Relaxed surfaces of Y4Al2O9 (P21/c)

Miller indices refer to the conventional cell with roughly a = 7.4 Å, b = 10.5 Å, c = 11.1 Å, beta = 108.6°. A slab's termination, or an adsorbate's site, needn't be the most stable one. Unless it was free, the lattice is the bulk crystal's, which may come from another functional.

A (12-1) slab (40 Al, 180 O and 80 Y atoms), relaxed in r2SCAN:
300
Lattice="11.2332 0 0 5.0335 17.3704 0 0 0 37.3315" pbc="T T F"
O 5.204 3.445 7.817
O 10.723 11.373 7.801
O 15.341 16.671 8.427
Y 10.62 1.322 8.461
O 11.666 7.965 8.601
O 7.707 10.984 8.576
Al 9.349 11.535 8.829
O 2.244 3.604 8.925
Y 6.59 2.495 9.031
Al 3.978 3.876 8.975
Y 11.885 10.116 8.952
Y 2.601 7.247 9.071
O 2.796 9.338 9.079
O 6.109 0.406 9.237
O 8.761 1.595 9.247
O 6.008 14.339 9.437
O 4.158 5.579 9.479
Al 4.768 15.506 9.587
Y 12.932 16.547 9.598
Y 6.217 12.16 9.674
O 9.225 12.997 9.789
Y 7.696 9.03 9.928
O 11.829 14.679 9.885
O 6.626 7.021 10.15
Al 11.033 7.4 10.111
O 5.831 10.059 10.232
O 9.739 10.347 10.178
Y 4.223 0.478 10.349
O 11.437 1.898 10.302
O 4.648 2.777 10.313
O 12.321 6.221 10.413
Al 10.184 14.315 10.417
O 14.515 15.06 10.397
O 9.374 7.185 10.479
O 9.061 15.688 10.541
Y 12.329 4.075 10.662
Al 5.085 6.432 10.746
O 12.588 11.201 10.832
O 7.405 3.489 10.888
O 5.487 16.461 10.912
Y 3.834 9.945 10.981
Y 13.334 13.294 10.975
O 3.74 7.571 11.068
O 4.166 12.21 11.084
Y 8.036 5.628 11.189
O 11.552 8.487 11.428
Al 0.767 0.707 11.479
Y 7.184 14.978 11.535
Y 9.139 2.228 11.637
O 10.18 4.178 11.589
O 7.103 12.776 11.603
O 13.133 17.145 11.695
O 2.448 0.701 11.827
Y 9.117 11.759 11.978
O 10.433 13.601 12.043
O 7.933 9.2 12.112
Al 12.034 10.08 12.052
O 5.237 0.687 12.185
O 5.725 5.514 12.174
Y 5.588 3.211 12.312
O 2.127 4.794 12.444
Y 13.277 7.132 12.535
Y 14.963 15.955 12.618
O 10.733 0.864 12.672
Al 6.791 0.175 12.816
O 13.507 9.498 12.771
O 13.631 14.144 12.93
Y 9.73 8.214 12.99
O 5.004 9.961 13.018
Y 5.365 12.372 13.045
O 7.345 1.813 13.144
O 10.665 10.463 13.052
O 5.493 14.69 13.109
O 8.607 6.149 13.244
Al 6.68 9.539 13.303
O 3.834 2.724 13.654
O 7.231 11.131 13.745
O 8.283 15.543 13.667
Y 3.592 0.423 13.791
Al 2.446 3.765 13.793
Y 10.478 4.833 13.77
O 11.452 6.887 13.815
Y 10.33 14.458 14.065
O 9.377 2.974 14.25
O 11.404 16.542 14.174
O 12.117 3.239 14.368
Y 6.575 6.171 14.37
O 3.246 7.431 14.423
O 3.575 11.974 14.44
Al 13.543 13.179 14.367
O 6.453 3.895 14.463
O 9.217 12.623 14.49
Al 7.715 2.671 14.637
O 6.847 8.367 14.589
Y 3.418 9.696 14.63
O 15.065 16.654 14.802
Y 11 1.384 14.872
O 11.92 12.825 14.857
O 9.859 8.851 15.142
Y 6.437 15.345 15.098
O 1.753 0.262 15.173
O 2.931 4.608 15.24
Al 7.727 12.008 15.162
Y 10.69 11.004 15.29
O 6.322 13.048 15.336
Al 3.383 6.247 15.673
O 4.528 1.027 15.768
O 12.618 9.664 15.787
O 14.015 14.063 15.792
Y 4.769 3.279 15.943
O 10.634 5.234 16.027
Y 11.584 7.65 15.975
O 7.41 1.848 16.133
O 5.027 5.874 16.086
O 7.753 6.191 16.233
Al 14.573 15.683 16.166
O 10.505 14.914 16.314
Y 11.365 17.205 16.381
Y 8.08 8.67 16.464
O 8.305 11 16.488
O 4.383 10.358 16.618
Y 4.497 12.673 16.663
Y 1.237 4.113 16.782
O 4.86 15.133 16.839
O 2.103 6.458 16.857
O 11.274 2.186 16.959
Al 9.241 5.668 16.989
O 7.583 15.428 17.041
Y 2.818 0.608 17.209
Y 12.205 13.665 17.207
O 13.215 16.156 17.151
O 3.006 2.856 17.347
O 9.773 7.275 17.438
O 11.162 11.639 17.454
Al 9.221 15.072 17.507
O 6.273 8.236 17.765
Al 4.908 9.314 17.913
Y 13.052 10.327 17.921
O 5.765 3.683 17.964
Y 6.202 5.936 17.988
O 13.951 12.42 18.017
O 9.64 16.704 17.989
Y 7.76 2.578 18.259
O 8.686 4.711 18.342
O 11.884 8.455 18.417
Al 11.068 1.333 18.455
O 1.09 0.106 18.601
O 3.408 8.764 18.63
Y 9.162 11.644 18.574
O 5.69 12.99 18.584
O 6.659 0.733 18.701
O 8.977 9.391 18.73
O 9.411 13.878 18.748
Y 5.939 15.224 18.757
O 9.416 1.042 18.915
Al 10.232 8.164 18.876
O 12.614 4.786 18.989
Y 2.307 6.919 19.072
Y 3.865 3.56 19.344
O 5.461 10.164 19.342
O 12.383 14.448 19.314
Al 5.159 0.183 19.419
O 4.302 5.814 19.368
Y 13.282 16.541 19.411
O 3.794 1.261 19.567
Al 5.88 11.795 19.824
O 11.527 2.222 19.893
O 15.172 15.228 19.878
O 7.061 6.641 19.985
Y 7.249 8.888 20.123
Y 14.128 13.203 20.125
O 13.118 10.711 20.18
Al 12.06 3.829 20.342
O 7.517 11.44 20.291
O 10.027 7.311 20.373
O 7.964 3.038 20.475
Y 8.83 5.384 20.55
O 10.24 11.734 20.493
Y 10.603 14.194 20.669
O 10.718 16.51 20.713
O 6.795 15.868 20.843
Y 1.987 0.827 20.868
Y 3.735 9.662 20.95
O 4.596 11.954 21.018
O 2.314 3.306 21.099
O 5.04 3.623 21.245
O 2.657 7.649 21.199
Al 11.761 11.184 21.166
O 10.666 4.263 21.305
Y 9.716 1.847 21.357
Y 5.298 6.218 21.389
O 12.319 12.804 21.539
O 13.716 17.203 21.545
O 5.539 8.469 21.564
Al 6.684 3.25 21.659
O 8.778 13.819 21.996
Y 15.644 15.864 22.041
O 7.136 4.889 22.092
O 0.208 0.646 22.189
O 8.314 9.235 22.158
Y 8.663 11.522 22.234
Al 7.374 14.859 22.17
Y 10.3 8.112 22.46
O 11.268 10.213 22.53
O 14.414 14.042 22.474
O 3.22 1.13 22.742
Al 2.352 6.826 22.695
Y 11.683 17.171 22.701
O 5.883 14.245 22.842
O 6.821 2.066 22.909
O 3.614 5.602 22.868
O 11.525 14.893 22.892
Y 3.492 3.326 22.962
O 9.183 6.258 22.964
Al 12.791 13.688 22.965
O 11.923 6.523 23.082
O 3.696 10.325 23.158
Y 4.77 12.409 23.266
O 9.848 2.61 23.517
Al 7.621 5.732 23.539
Y 6.475 9.074 23.54
Y 10.822 4.664 23.561
O 7.869 15.736 23.586
O 6.233 6.773 23.677
O 6.818 11.324 23.664
Al 8.42 17.329 24.029
O 1.459 3.348 24.088
O 2.722 7.684 24.187
O 9.608 12.177 24.222
Y 11.57 1.283 24.342
Y 9.735 14.496 24.286
O 15.668 16.404 24.28
O 10.097 16.906 24.314
O 12.703 12.723 24.402
Al 3.276 9.322 24.516
O 7.794 -0.001 24.561
O 10.567 8.633 24.66
Y 11.371 10.912 24.714
Y 8.024 2.365 24.796
O 7.94 4.703 24.888
Y 4.479 6.286 25.019
O 4.83 8.81 25.146
O 2.134 0.297 25.219
O 4.342 3.983 25.158
O 4.667 13.266 25.288
Al 14.299 16.787 25.28
Y 5.983 15.108 25.354
O 7.619 8.796 25.505
O 13.201 9.722 25.636
O 11.12 5.319 25.742
Y 12.161 7.269 25.694
O 7.998 14.091 25.728
Y 7.916 11.889 25.796
O 9.748 1.01 25.904
Al 9.3 8.789 25.852
Y 2.031 3.869 26.143
O 10.935 14.657 26.247
O 6.327 1.926 26.264
O 2.662 6.008 26.443
O 9.613 10.406 26.419
Y 12.999 13.573 26.357
Y 11.266 16.923 26.351
O 13.745 15.666 26.5
Al 4.982 3.065 26.585
Y 8.972 5.422 26.67
O 6.039 11.18 26.79
O 0.693 2.312 26.853
O 8.979 3.276 26.918
O 11.818 11.807 26.935
Al 4.916 12.553 26.915
O 5.419 6.72 27.019
O 9.863 7.599 27.029
Y 5.844 9.019 26.982
O 9.269 16.808 27.099
Al 10.267 2.097 27.221
O 3.441 2.476 27.182
O 5.361 16.52 27.154
Y 2.371 0.467 27.404
O 14.505 12.188 27.447
O 5.875 13.871 27.543
Y 13.401 10.32 27.734
Al 10.333 11.361 27.745
Y 8.883 14.708 27.658
O 5.909 3.918 27.852
O 9.092 12.528 27.894
O 12.539 7.902 28.085
O 3.958 9.091 28.095
O 7.271 0.159 28.252
Y 7.466 2.25 28.261
Y 3.477 7.002 28.3
Al 6.089 5.621 28.356
O 7.823 5.893 28.406
Y 14.449 16.751 28.38
Al 5.751 15.333 28.503
O 9.635 1.532 28.73
O 7.394 15.883 28.755
Y 10.68 8.175 28.87
O 10.993 10.196 28.904
O 4.863 6.052 29.514
O 15.611 15.495 29.531
